Relaxed structures from a DFT study of an adlayer of OH on Si-terminated TiSi(210) (axes b < c < a)

They can include metastable forms and reference structures, such as a clean host or a free molecule. Learned potentials proposed many of the starting structures, and made any amorphous part.

A slab (HOSi32Ti32), relaxed in rev-vdW-DF2 with the first 36 atoms held:
66
Lattice="10.9641 0 0 -4.5495 8.8918 0 0 0 25" pbc="T T F"
Si -0.157 1.901 6
Si 4.657 3.206 6
Si -2.432 6.347 6
Si 2.382 7.652 6
Ti 2.087 3.151 6.142
Ti 6.984 4.295 6.142
Ti -0.188 7.597 6.142
Ti 4.709 8.741 6.142
Ti 1.447 0.019 6.636
Ti 6.344 1.162 6.636
Ti -0.828 4.465 6.636
Ti 4.069 5.608 6.636
Si 3.774 1.107 6.778
Si 8.588 2.413 6.778
Si 1.499 5.553 6.778
Si 6.313 6.859 6.778
Si 8.401 0.67 8.426
Si 2.251 1.975 8.426
Si 6.126 5.116 8.426
Si -0.024 6.421 8.426
Ti -0.319 1.92 8.568
Ti 4.578 3.064 8.568
Ti -2.594 6.366 8.568
Ti 2.303 7.51 8.568
Ti 7.73 3.234 9.062
Ti 1.663 4.377 9.062
Ti 5.455 7.68 9.062
Ti -0.612 8.823 9.062
Si 6.182 1.181 9.204
Si -0.907 4.322 9.204
Si 3.907 5.627 9.204
Si -3.182 8.768 9.204
Si -0.155 0.744 10.852
Si 3.72 3.885 10.852
Si -2.43 5.19 10.852
Si 1.445 8.331 10.852
Ti 8.228 0.694 11.014
Ti 2.172 1.825 11.031
Ti -0.102 6.273 11.033
Ti 5.963 5.129 11.056
Ti 5.33 2 11.502
Ti -0.734 3.144 11.495
Ti 3.046 6.455 11.506
Ti -3.025 7.587 11.511
Si 1.523 4.356 11.617
Si 5.35 7.584 11.627
Si -0.758 8.792 11.619
Si 7.647 3.114 11.71
Ti 3.593 3.936 13.349
Ti 1.3 8.372 13.345
Ti -0.193 0.635 13.35
Ti -2.486 5.097 13.358
Si 1.313 2.741 13.513
Si 6.182 3.924 13.544
Si -0.971 7.177 13.53
Si 3.898 8.373 13.476
Ti 2.911 0.824 13.752
Ti 0.666 5.284 13.757
Ti 5.588 6.356 13.772
Si 5.155 1.859 14.142
Si -0.91 3.225 14.143
Ti 7.838 1.875 14.165
Si 2.958 6.31 14.184
Si -3.213 7.628 14.192
O 7.818 1.655 15.96
H 7.336 1.257 16.698

A slab (HOSi32Ti32), relaxed in rev-vdW-DF2 with the first 36 atoms held:
66
Lattice="10.9641 0 0 -4.5495 8.8918 0 0 0 25" pbc="T T F"
Si -0.157 1.901 6
Si 4.657 3.206 6
Si -2.432 6.347 6
Si 2.382 7.652 6
Ti 2.087 3.151 6.142
Ti 6.984 4.295 6.142
Ti -0.188 7.597 6.142
Ti 4.709 8.741 6.142
Ti 1.447 0.019 6.636
Ti 6.344 1.162 6.636
Ti -0.828 4.465 6.636
Ti 4.069 5.608 6.636
Si 3.774 1.107 6.778
Si 8.588 2.413 6.778
Si 1.499 5.553 6.778
Si 6.313 6.859 6.778
Si 8.401 0.67 8.426
Si 2.251 1.975 8.426
Si 6.126 5.116 8.426
Si -0.024 6.421 8.426
Ti -0.319 1.92 8.568
Ti 4.578 3.064 8.568
Ti -2.594 6.366 8.568
Ti 2.303 7.51 8.568
Ti 7.73 3.234 9.062
Ti 1.663 4.377 9.062
Ti 5.455 7.68 9.062
Ti -0.612 8.823 9.062
Si 6.182 1.181 9.204
Si -0.907 4.322 9.204
Si 3.907 5.627 9.204
Si -3.182 8.768 9.204
Si -0.155 0.744 10.852
Si 3.72 3.885 10.852
Si -2.43 5.19 10.852
Si 1.445 8.331 10.852
Ti 8.229 0.697 11.037
Ti 2.171 1.825 11.041
Ti 5.956 5.154 11.035
Ti -0.099 6.263 11.037
Ti 5.322 1.997 11.508
Ti -0.742 3.136 11.504
Ti 3.036 6.442 11.507
Ti -3.034 7.58 11.537
Si 7.625 3.138 11.608
Si 1.519 4.343 11.627
Si 5.332 7.586 11.637
Si -0.761 8.793 11.624
Ti -0.264 0.669 13.349
Ti 3.58 3.921 13.35
Si 6.14 3.873 13.423
Ti -2.53 5.081 13.373
Ti 1.322 8.362 13.354
Si 1.298 2.735 13.531
Si -0.949 7.181 13.49
Si 3.895 8.362 13.53
Ti 2.98 0.865 13.775
Ti 7.875 1.913 13.752
Ti 0.663 5.282 13.763
Ti 5.614 6.352 13.802
Si 5.26 1.827 14.198
Si -0.949 3.22 14.188
Si 2.976 6.278 14.192
Si -3.191 7.862 14.157
O 7.435 6.247 15.014
H 7.577 6.119 15.97

A slab (HOSi32Ti32), relaxed in rev-vdW-DF2 with the first 36 atoms held:
66
Lattice="10.9641 0 0 -4.5495 8.8918 0 0 0 25" pbc="T T F"
Si -0.157 1.901 6
Si 4.657 3.206 6
Si -2.432 6.347 6
Si 2.382 7.652 6
Ti 2.087 3.151 6.142
Ti 6.984 4.295 6.142
Ti -0.188 7.597 6.142
Ti 4.709 8.741 6.142
Ti 1.447 0.019 6.636
Ti 6.344 1.162 6.636
Ti -0.828 4.465 6.636
Ti 4.069 5.608 6.636
Si 3.774 1.107 6.778
Si 8.588 2.413 6.778
Si 1.499 5.553 6.778
Si 6.313 6.859 6.778
Si 8.401 0.67 8.426
Si 2.251 1.975 8.426
Si 6.126 5.116 8.426
Si -0.024 6.421 8.426
Ti -0.319 1.92 8.568
Ti 4.578 3.064 8.568
Ti -2.594 6.366 8.568
Ti 2.303 7.51 8.568
Ti 7.73 3.234 9.062
Ti 1.663 4.377 9.062
Ti 5.455 7.68 9.062
Ti -0.612 8.823 9.062
Si 6.182 1.181 9.204
Si -0.907 4.322 9.204
Si 3.907 5.627 9.204
Si -3.182 8.768 9.204
Si -0.155 0.744 10.852
Si 3.72 3.885 10.852
Si -2.43 5.19 10.852
Si 1.445 8.331 10.852
Ti 8.229 0.69 11.022
Ti 2.175 1.82 11.042
Ti 5.953 5.145 11.032
Ti -0.103 6.265 11.036
Ti 5.332 1.986 11.544
Ti -0.744 3.141 11.509
Ti 3.037 6.448 11.506
Ti -3.031 7.584 11.511
Si 7.635 3.123 11.636
Si 1.519 4.34 11.625
Si 5.341 7.584 11.625
Si -0.76 8.782 11.628
Ti -2.493 5.073 13.347
Ti 1.288 8.32 13.322
Ti -0.227 0.628 13.355
Ti 3.576 3.923 13.362
Si 6.149 3.958 13.414
Si 1.307 2.713 13.531
Si -0.982 7.153 13.531
Si 3.883 8.38 13.496
Ti 2.921 0.793 13.785
Ti 0.655 5.262 13.769
Ti 5.571 6.364 13.78
Ti 7.833 1.925 13.867
Si 5.149 1.864 14.234
Si -0.937 3.179 14.186
Si 2.944 6.294 14.183
Si -3.226 7.622 14.189
O 6.508 1.862 15.49
H 6.48 1.074 16.066

A slab (HOSi32Ti32), relaxed in rev-vdW-DF2 with the first 36 atoms held:
66
Lattice="10.9641 0 0 -4.5495 8.8918 0 0 0 25" pbc="T T F"
Si -0.157 1.901 6
Si 4.657 3.206 6
Si -2.432 6.347 6
Si 2.382 7.652 6
Ti 2.087 3.151 6.142
Ti 6.984 4.295 6.142
Ti -0.188 7.597 6.142
Ti 4.709 8.741 6.142
Ti 1.447 0.019 6.636
Ti 6.344 1.162 6.636
Ti -0.828 4.465 6.636
Ti 4.069 5.608 6.636
Si 3.774 1.107 6.778
Si 8.588 2.413 6.778
Si 1.499 5.553 6.778
Si 6.313 6.859 6.778
Si 8.401 0.67 8.426
Si 2.251 1.975 8.426
Si 6.126 5.116 8.426
Si -0.024 6.421 8.426
Ti -0.319 1.92 8.568
Ti 4.578 3.064 8.568
Ti -2.594 6.366 8.568
Ti 2.303 7.51 8.568
Ti 7.73 3.234 9.062
Ti 1.663 4.377 9.062
Ti 5.455 7.68 9.062
Ti -0.612 8.823 9.062
Si 6.182 1.181 9.204
Si -0.907 4.322 9.204
Si 3.907 5.627 9.204
Si -3.182 8.768 9.204
Si -0.155 0.744 10.852
Si 3.72 3.885 10.852
Si -2.43 5.19 10.852
Si 1.445 8.331 10.852
Ti 8.23 0.701 11.025
Ti 2.172 1.82 11.037
Ti 5.953 5.134 11.023
Ti -0.1 6.265 11.042
Ti 5.314 2 11.501
Ti -0.754 3.14 11.514
Ti 3.058 6.436 11.543
Ti -3.018 7.587 11.508
Si 7.616 3.139 11.627
Si 1.517 4.338 11.634
Si 5.363 7.566 11.632
Si -0.755 8.787 11.626
Ti -0.225 0.623 13.347
Ti 3.565 3.87 13.334
Ti -2.497 5.066 13.359
Ti 1.305 8.351 13.362
Si 3.867 8.401 13.38
Si 1.291 2.704 13.534
Si 6.156 3.93 13.498
Si -0.973 7.157 13.531
Ti 2.929 0.812 13.771
Ti 7.848 1.911 13.774
Ti 0.637 5.237 13.789
Ti 5.55 6.365 13.872
Si 5.222 1.833 14.174
Si -0.953 3.168 14.192
Si 2.891 6.275 14.246
Si -3.22 7.617 14.184
O 4.226 6.345 15.514
H 4.246 7.162 16.053

A slab (H4O4Si32Ti32), relaxed in rev-vdW-DF2 with the first 36 atoms held:
72
Lattice="10.9641 0 0 -4.5495 8.8918 0 0 0 25" pbc="T T F"
Si -0.157 1.901 6
Si 4.657 3.206 6
Si -2.432 6.347 6
Si 2.382 7.652 6
Ti 2.087 3.151 6.142
Ti 6.984 4.295 6.142
Ti -0.188 7.597 6.142
Ti 4.709 8.741 6.142
Ti 1.447 0.019 6.636
Ti 6.344 1.162 6.636
Ti -0.828 4.465 6.636
Ti 4.069 5.608 6.636
Si 3.774 1.107 6.778
Si 8.588 2.413 6.778
Si 1.499 5.553 6.778
Si 6.313 6.859 6.778
Si 8.401 0.67 8.426
Si 2.251 1.975 8.426
Si 6.126 5.116 8.426
Si -0.024 6.421 8.426
Ti -0.319 1.92 8.568
Ti 4.578 3.064 8.568
Ti -2.594 6.366 8.568
Ti 2.303 7.51 8.568
Ti 7.73 3.234 9.062
Ti 1.663 4.377 9.062
Ti 5.455 7.68 9.062
Ti -0.612 8.823 9.062
Si 6.182 1.181 9.204
Si -0.907 4.322 9.204
Si 3.907 5.627 9.204
Si -3.182 8.768 9.204
Si -0.155 0.744 10.852
Si 3.72 3.885 10.852
Si -2.43 5.19 10.852
Si 1.445 8.331 10.852
Ti 8.236 0.705 11.007
Ti 2.153 1.841 11.032
Ti 5.944 5.139 11.026
Ti -0.078 6.25 10.973
Ti 5.32 2.002 11.516
Ti -0.747 3.144 11.493
Ti 3.029 6.439 11.501
Si 7.615 3.134 11.608
Si 5.326 7.573 11.616
Si -0.778 8.816 11.578
Si 1.508 4.357 11.697
Ti -3.059 7.56 11.805
Si -0.827 7.12 13.244
Ti 1.314 8.418 13.325
Ti -0.256 0.556 13.369
Ti 3.58 3.903 13.363
Ti -2.476 5.031 13.407
Si 3.817 8.357 13.397
Si 1.31 2.67 13.532
Si 6.158 3.922 13.494
Ti 7.84 1.882 13.73
Ti 2.993 0.781 13.808
Ti 5.521 6.363 13.754
Si -0.95 3.047 14.142
Ti 0.615 5.235 14.087
Si 5.235 1.857 14.203
Si 2.961 6.28 14.187
Si -2.964 7.517 14.429
O 6.361 7.832 15.069
O -2.618 6.074 15.352
O -2.233 8.714 15.567
H -1.692 5.957 15.739
O -0.017 5.606 15.87
H 6.186 8.012 16.014
H -1.475 8.373 16.08
H 0.591 6.035 16.495

A slab (H4O4Si32Ti32), relaxed in rev-vdW-DF2 with the first 36 atoms held:
72
Lattice="10.9641 0 0 -4.5495 8.8918 0 0 0 25" pbc="T T F"
Si -0.157 1.901 6
Si 4.657 3.206 6
Si -2.432 6.347 6
Si 2.382 7.652 6
Ti 2.087 3.151 6.142
Ti 6.984 4.295 6.142
Ti -0.188 7.597 6.142
Ti 4.709 8.741 6.142
Ti 1.447 0.019 6.636
Ti 6.344 1.162 6.636
Ti -0.828 4.465 6.636
Ti 4.069 5.608 6.636
Si 3.774 1.107 6.778
Si 8.588 2.413 6.778
Si 1.499 5.553 6.778
Si 6.313 6.859 6.778
Si 8.401 0.67 8.426
Si 2.251 1.975 8.426
Si 6.126 5.116 8.426
Si -0.024 6.421 8.426
Ti -0.319 1.92 8.568
Ti 4.578 3.064 8.568
Ti -2.594 6.366 8.568
Ti 2.303 7.51 8.568
Ti 7.73 3.234 9.062
Ti 1.663 4.377 9.062
Ti 5.455 7.68 9.062
Ti -0.612 8.823 9.062
Si 6.182 1.181 9.204
Si -0.907 4.322 9.204
Si 3.907 5.627 9.204
Si -3.182 8.768 9.204
Si -0.155 0.744 10.852
Si 3.72 3.885 10.852
Si -2.43 5.19 10.852
Si 1.445 8.331 10.852
Ti 8.246 0.659 11.015
Ti 2.153 1.858 11.017
Ti 5.971 5.105 11.015
Ti -0.122 6.303 11.017
Ti 5.352 2.025 11.476
Ti -0.707 3.156 11.477
Ti 3.077 6.471 11.477
Ti -2.982 7.601 11.477
Si 7.673 3.094 11.692
Si 1.515 4.413 11.693
Si 5.398 7.54 11.692
Si -0.759 8.859 11.693
Ti -0.183 0.617 13.346
Ti 3.599 3.941 13.348
Ti -2.458 5.064 13.346
Ti 1.324 8.388 13.348
Si 1.314 2.732 13.476
Si 6.191 3.913 13.472
Si -0.961 7.179 13.476
Si 3.916 8.359 13.471
Si 5.159 1.879 14.081
Si -0.941 3.09 14.081
Si 2.884 6.325 14.081
Si -3.216 7.536 14.082
Ti 2.85 0.798 14.17
Ti 7.798 1.845 14.166
Ti 0.575 5.244 14.17
Ti 5.523 6.291 14.166
O 2.661 0.88 15.976
O 7.749 1.64 15.971
O 0.385 5.324 15.975
O 5.473 6.085 15.972
H 2.015 0.588 16.636
H 7.134 1.286 16.63
H -0.261 5.031 16.635
H 4.855 5.732 16.628

A slab (H4O4Si32Ti32), relaxed in rev-vdW-DF2 with the first 36 atoms held:
72
Lattice="10.9641 0 0 -4.5495 8.8918 0 0 0 25" pbc="T T F"
Si -0.157 1.901 6
Si 4.657 3.206 6
Si -2.432 6.347 6
Si 2.382 7.652 6
Ti 2.087 3.151 6.142
Ti 6.984 4.295 6.142
Ti -0.188 7.597 6.142
Ti 4.709 8.741 6.142
Ti 1.447 0.019 6.636
Ti 6.344 1.162 6.636
Ti -0.828 4.465 6.636
Ti 4.069 5.608 6.636
Si 3.774 1.107 6.778
Si 8.588 2.413 6.778
Si 1.499 5.553 6.778
Si 6.313 6.859 6.778
Si 8.401 0.67 8.426
Si 2.251 1.975 8.426
Si 6.126 5.116 8.426
Si -0.024 6.421 8.426
Ti -0.319 1.92 8.568
Ti 4.578 3.064 8.568
Ti -2.594 6.366 8.568
Ti 2.303 7.51 8.568
Ti 7.73 3.234 9.062
Ti 1.663 4.377 9.062
Ti 5.455 7.68 9.062
Ti -0.612 8.823 9.062
Si 6.182 1.181 9.204
Si -0.907 4.322 9.204
Si 3.907 5.627 9.204
Si -3.182 8.768 9.204
Si -0.155 0.744 10.852
Si 3.72 3.885 10.852
Si -2.43 5.19 10.852
Si 1.445 8.331 10.852
Ti 8.236 0.704 11.006
Ti 2.153 1.842 11.031
Ti 5.945 5.138 11.025
Ti -0.082 6.251 10.98
Ti 5.321 2.003 11.514
Ti -0.744 3.142 11.498
Ti 3.028 6.439 11.499
Si 7.617 3.133 11.608
Si 5.324 7.574 11.61
Si -0.778 8.814 11.58
Si 1.509 4.357 11.7
Ti -3.062 7.562 11.807
Si -0.832 7.133 13.267
Ti 1.319 8.418 13.324
Ti -0.272 0.563 13.355
Ti 3.586 3.894 13.363
Ti -2.471 5.024 13.411
Si 3.817 8.353 13.394
Si 1.316 2.666 13.542
Si 6.163 3.92 13.491
Ti 7.846 1.88 13.729
Ti 5.525 6.358 13.741
Ti 3.009 0.777 13.804
Ti 0.613 5.234 14.092
Si 5.246 1.859 14.204
Si -0.943 3.045 14.155
Si 2.964 6.275 14.183
Si -2.969 7.522 14.44
O 6.341 7.795 15.098
O -2.606 6.085 15.345
O -2.216 8.729 15.561
H -1.675 5.995 15.733
O -0.008 5.621 15.865
H 1.712 0.409 16.049
H 6.091 7.829 16.043
H 0.495 6.269 16.389

A slab (H4O4Si32Ti32), relaxed in rev-vdW-DF2 with the first 36 atoms held:
72
Lattice="10.9641 0 0 -4.5495 8.8918 0 0 0 25" pbc="T T F"
Si -0.157 1.901 6
Si 4.657 3.206 6
Si -2.432 6.347 6
Si 2.382 7.652 6
Ti 2.087 3.151 6.142
Ti 6.984 4.295 6.142
Ti -0.188 7.597 6.142
Ti 4.709 8.741 6.142
Ti 1.447 0.019 6.636
Ti 6.344 1.162 6.636
Ti -0.828 4.465 6.636
Ti 4.069 5.608 6.636
Si 3.774 1.107 6.778
Si 8.588 2.413 6.778
Si 1.499 5.553 6.778
Si 6.313 6.859 6.778
Si 8.401 0.67 8.426
Si 2.251 1.975 8.426
Si 6.126 5.116 8.426
Si -0.024 6.421 8.426
Ti -0.319 1.92 8.568
Ti 4.578 3.064 8.568
Ti -2.594 6.366 8.568
Ti 2.303 7.51 8.568
Ti 7.73 3.234 9.062
Ti 1.663 4.377 9.062
Ti 5.455 7.68 9.062
Ti -0.612 8.823 9.062
Si 6.182 1.181 9.204
Si -0.907 4.322 9.204
Si 3.907 5.627 9.204
Si -3.182 8.768 9.204
Si -0.155 0.744 10.852
Si 3.72 3.885 10.852
Si -2.43 5.19 10.852
Si 1.445 8.331 10.852
Ti 8.237 0.684 10.994
Ti 2.163 1.84 11.003
Ti 5.974 5.104 11.039
Ti -0.106 6.29 11.036
Ti 5.349 2.028 11.467
Ti -0.709 3.148 11.473
Ti 3.032 6.453 11.538
Ti -3.004 7.6 11.502
Si 5.362 7.551 11.598
Si 7.67 3.097 11.694
Si 1.517 4.374 11.669
Si -0.751 8.848 11.693
Ti -0.154 0.586 13.33
Ti -2.461 5.042 13.344
Ti 3.605 3.913 13.355
Si -0.996 7.162 13.444
Ti 1.328 8.335 13.403
Si 3.961 8.37 13.395
Si 1.323 2.703 13.457
Si 6.201 3.896 13.523
Ti 5.616 6.328 13.746
Ti 0.625 5.222 14.026
Si 5.185 1.84 14.068
Ti 7.825 1.818 14.134
Si -0.917 3.088 14.091
Ti 2.871 0.787 14.178
Si 3.126 6.242 14.205
Si -3.218 7.517 14.153
O 1.878 7.162 15.091
H 1.327 6.662 15.782
O 7.785 1.53 15.934
O 0.443 5.347 15.92
O 2.7 0.871 15.987
H 7.176 1.062 16.525
H -0.138 4.891 16.545
H 2.026 0.639 16.642

A slab (H6O6Si32Ti32), relaxed in rev-vdW-DF2 with the first 36 atoms held:
76
Lattice="10.9641 0 0 -4.5495 8.8918 0 0 0 25" pbc="T T F"
Si -0.157 1.901 6
Si 4.657 3.206 6
Si -2.432 6.347 6
Si 2.382 7.652 6
Ti 2.087 3.151 6.142
Ti 6.984 4.295 6.142
Ti -0.188 7.597 6.142
Ti 4.709 8.741 6.142
Ti 1.447 0.019 6.636
Ti 6.344 1.162 6.636
Ti -0.828 4.465 6.636
Ti 4.069 5.608 6.636
Si 3.774 1.107 6.778
Si 8.588 2.413 6.778
Si 1.499 5.553 6.778
Si 6.313 6.859 6.778
Si 8.401 0.67 8.426
Si 2.251 1.975 8.426
Si 6.126 5.116 8.426
Si -0.024 6.421 8.426
Ti -0.319 1.92 8.568
Ti 4.578 3.064 8.568
Ti -2.594 6.366 8.568
Ti 2.303 7.51 8.568
Ti 7.73 3.234 9.062
Ti 1.663 4.377 9.062
Ti 5.455 7.68 9.062
Ti -0.612 8.823 9.062
Si 6.182 1.181 9.204
Si -0.907 4.322 9.204
Si 3.907 5.627 9.204
Si -3.182 8.768 9.204
Si -0.155 0.744 10.852
Si 3.72 3.885 10.852
Si -2.43 5.19 10.852
Si 1.445 8.331 10.852
Ti 8.245 0.688 10.992
Ti 2.145 1.856 11.022
Ti 5.958 5.113 11.029
Ti -0.087 6.266 10.958
Ti 5.34 2.014 11.511
Ti -0.723 3.151 11.468
Ti 3.046 6.456 11.475
Si -0.783 8.835 11.561
Si 7.656 3.105 11.696
Si 1.507 4.384 11.679
Si 5.358 7.544 11.69
Ti -3.051 7.571 11.789
Si -0.831 7.146 13.22
Ti 3.564 3.931 13.34
Ti 1.298 8.448 13.312
Ti -0.242 0.606 13.383
Ti -2.473 5.081 13.411
Si 3.813 8.385 13.376
Si 1.303 2.706 13.508
Si 6.159 3.936 13.479
Ti 2.985 0.819 13.778
Si -0.951 3.098 14.075
Ti 0.565 5.245 14.07
Si 2.845 6.33 14.096
Ti 5.454 6.357 14.071
Si 5.155 1.909 14.164
Ti 7.797 1.861 14.169
Si -2.942 7.576 14.449
O 6.453 8.071 15.05
O -2.627 6.117 15.33
O -2.13 8.739 15.552
H -1.707 5.988 15.74
O -0.07 5.632 15.856
O 5.355 6.015 15.921
O 7.795 1.633 15.979
H 6.18 7.988 15.991
H -1.327 8.391 15.985
H 4.861 5.279 16.313
H 0.547 6.035 16.49
H 7.171 1.32 16.649

A slab (H6O6Si32Ti32), relaxed in rev-vdW-DF2 with the first 36 atoms held:
76
Lattice="10.9641 0 0 -4.5495 8.8918 0 0 0 25" pbc="T T F"
Si -0.157 1.901 6
Si 4.657 3.206 6
Si -2.432 6.347 6
Si 2.382 7.652 6
Ti 2.087 3.151 6.142
Ti 6.984 4.295 6.142
Ti -0.188 7.597 6.142
Ti 4.709 8.741 6.142
Ti 1.447 0.019 6.636
Ti 6.344 1.162 6.636
Ti -0.828 4.465 6.636
Ti 4.069 5.608 6.636
Si 3.774 1.107 6.778
Si 8.588 2.413 6.778
Si 1.499 5.553 6.778
Si 6.313 6.859 6.778
Si 8.401 0.67 8.426
Si 2.251 1.975 8.426
Si 6.126 5.116 8.426
Si -0.024 6.421 8.426
Ti -0.319 1.92 8.568
Ti 4.578 3.064 8.568
Ti -2.594 6.366 8.568
Ti 2.303 7.51 8.568
Ti 7.73 3.234 9.062
Ti 1.663 4.377 9.062
Ti 5.455 7.68 9.062
Ti -0.612 8.823 9.062
Si 6.182 1.181 9.204
Si -0.907 4.322 9.204
Si 3.907 5.627 9.204
Si -3.182 8.768 9.204
Si -0.155 0.744 10.852
Si 3.72 3.885 10.852
Si -2.43 5.19 10.852
Si 1.445 8.331 10.852
Ti 8.245 0.693 11.006
Ti 2.147 1.864 11.015
Ti 5.97 5.138 11.006
Ti -0.129 6.31 11.016
Ti 5.353 2.029 11.476
Ti -0.726 3.121 11.509
Ti 3.079 6.475 11.476
Ti -3 7.567 11.508
Si 7.655 3.125 11.654
Si 1.504 4.431 11.691
Si 5.381 7.571 11.654
Si -0.77 8.877 11.692
Ti 3.607 3.995 13.337
Ti 1.333 8.441 13.337
Ti -0.254 0.681 13.383
Si 1.359 2.78 13.44
Si 6.166 3.917 13.396
Ti -2.529 5.127 13.383
Si -0.915 7.225 13.442
Si 3.892 8.363 13.396
Ti 7.813 1.894 14.018
Ti 5.54 6.34 14.017
Si 5.202 1.917 14.102
Si -0.916 3.312 14.12
Si 2.928 6.364 14.102
Si -3.19 7.759 14.118
Ti 2.91 0.887 14.19
Ti 0.636 5.331 14.19
O -0.889 1.817 15.088
O -3.17 6.264 15.085
H 9.349 1.664 15.786
H 7.073 6.114 15.787
O 7.781 1.681 15.923
O 5.504 6.129 15.921
O 2.681 1.03 15.997
O 0.414 5.465 15.999
H 7.062 1.43 16.52
H 4.78 5.888 16.518
H 1.904 0.967 16.573
H -0.357 5.386 16.581

A slab (H6O6Si32Ti32), relaxed in rev-vdW-DF2 with the first 36 atoms held:
76
Lattice="10.9641 0 0 -4.5495 8.8918 0 0 0 25" pbc="T T F"
Si -0.157 1.901 6
Si 4.657 3.206 6
Si -2.432 6.347 6
Si 2.382 7.652 6
Ti 2.087 3.151 6.142
Ti 6.984 4.295 6.142
Ti -0.188 7.597 6.142
Ti 4.709 8.741 6.142
Ti 1.447 0.019 6.636
Ti 6.344 1.162 6.636
Ti -0.828 4.465 6.636
Ti 4.069 5.608 6.636
Si 3.774 1.107 6.778
Si 8.588 2.413 6.778
Si 1.499 5.553 6.778
Si 6.313 6.859 6.778
Si 8.401 0.67 8.426
Si 2.251 1.975 8.426
Si 6.126 5.116 8.426
Si -0.024 6.421 8.426
Ti -0.319 1.92 8.568
Ti 4.578 3.064 8.568
Ti -2.594 6.366 8.568
Ti 2.303 7.51 8.568
Ti 7.73 3.234 9.062
Ti 1.663 4.377 9.062
Ti 5.455 7.68 9.062
Ti -0.612 8.823 9.062
Si 6.182 1.181 9.204
Si -0.907 4.322 9.204
Si 3.907 5.627 9.204
Si -3.182 8.768 9.204
Si -0.155 0.744 10.852
Si 3.72 3.885 10.852
Si -2.43 5.19 10.852
Si 1.445 8.331 10.852
Ti 8.238 0.727 10.979
Ti 2.168 1.832 10.991
Ti 5.94 5.142 11.015
Ti -0.069 6.247 10.983
Ti 5.31 2.002 11.503
Ti -0.767 3.141 11.486
Ti 3.047 6.436 11.522
Si 7.595 3.144 11.606
Si 5.349 7.561 11.608
Si -0.776 8.802 11.576
Si 1.497 4.364 11.704
Ti -3.04 7.561 11.803
Si -0.788 7.091 13.264
Ti 1.299 8.492 13.329
Si 3.825 8.505 13.271
Ti -0.244 0.525 13.372
Si 1.23 2.569 13.357
Ti -2.502 5.032 13.405
Ti 3.456 3.894 13.467
Si 6.09 3.963 13.459
Ti 2.974 0.768 13.789
Ti 7.794 1.964 13.764
Ti 5.476 6.407 13.821
Si 2.861 6.604 14.149
Si 5.191 1.897 14.198
Si -0.941 3.036 14.158
Ti 0.733 5.166 14.167
Si -2.954 7.51 14.428
O 6.386 7.892 15.06
O 2.479 4.311 15.307
O -2.629 6.06 15.336
O 4.075 6.384 15.453
O -2.183 8.692 15.564
H -1.681 5.924 15.717
H 2.276 3.474 15.766
H 3.805 5.516 15.851
O -0.099 5.686 15.883
H 6.144 8.008 16.002
H -1.401 8.325 16.022
H 0.255 5.317 16.71

A slab (H6O6Si32Ti32), relaxed in rev-vdW-DF2 with the first 36 atoms held:
76
Lattice="10.9641 0 0 -4.5495 8.8918 0 0 0 25" pbc="T T F"
Si -0.157 1.901 6
Si 4.657 3.206 6
Si -2.432 6.347 6
Si 2.382 7.652 6
Ti 2.087 3.151 6.142
Ti 6.984 4.295 6.142
Ti -0.188 7.597 6.142
Ti 4.709 8.741 6.142
Ti 1.447 0.019 6.636
Ti 6.344 1.162 6.636
Ti -0.828 4.465 6.636
Ti 4.069 5.608 6.636
Si 3.774 1.107 6.778
Si 8.588 2.413 6.778
Si 1.499 5.553 6.778
Si 6.313 6.859 6.778
Si 8.401 0.67 8.426
Si 2.251 1.975 8.426
Si 6.126 5.116 8.426
Si -0.024 6.421 8.426
Ti -0.319 1.92 8.568
Ti 4.578 3.064 8.568
Ti -2.594 6.366 8.568
Ti 2.303 7.51 8.568
Ti 7.73 3.234 9.062
Ti 1.663 4.377 9.062
Ti 5.455 7.68 9.062
Ti -0.612 8.823 9.062
Si 6.182 1.181 9.204
Si -0.907 4.322 9.204
Si 3.907 5.627 9.204
Si -3.182 8.768 9.204
Si -0.155 0.744 10.852
Si 3.72 3.885 10.852
Si -2.43 5.19 10.852
Si 1.445 8.331 10.852
Ti 8.247 0.679 11.01
Ti 2.17 1.841 10.987
Ti 5.967 5.111 11.005
Ti -0.115 6.299 11.022
Ti 5.337 2.035 11.471
Ti -0.743 3.123 11.523
Ti 3.046 6.463 11.515
Ti -2.968 7.597 11.462
Si 1.501 4.39 11.645
Si 7.643 3.11 11.658
Si 5.409 7.536 11.683
Si -0.748 8.861 11.678
Ti 3.59 3.945 13.345
Ti -0.168 0.634 13.398
Si 1.368 2.742 13.37
Ti -2.469 5.037 13.353
Si -0.983 7.17 13.423
Ti 1.325 8.375 13.388
Si 3.959 8.368 13.38
Si 6.171 3.929 13.461
Ti 7.759 1.856 14.006
Ti 0.632 5.235 14.041
Ti 2.869 0.819 14.116
Si 5.181 1.883 14.091
Si 3.046 6.277 14.139
Si -3.192 7.555 14.073
Si -0.887 3.191 14.152
Ti 5.589 6.318 14.195
O 1.882 7.226 15.101
O -0.635 1.743 15.181
H 9.509 1.509 15.726
H 1.301 6.713 15.764
O 2.554 1.003 15.903
O 7.893 1.521 15.869
O 0.461 5.391 15.943
O 5.566 6.129 16.012
H 1.725 0.975 16.408
H 7.312 0.973 16.419
H -0.238 5.11 16.55
H 5.014 5.648 16.645
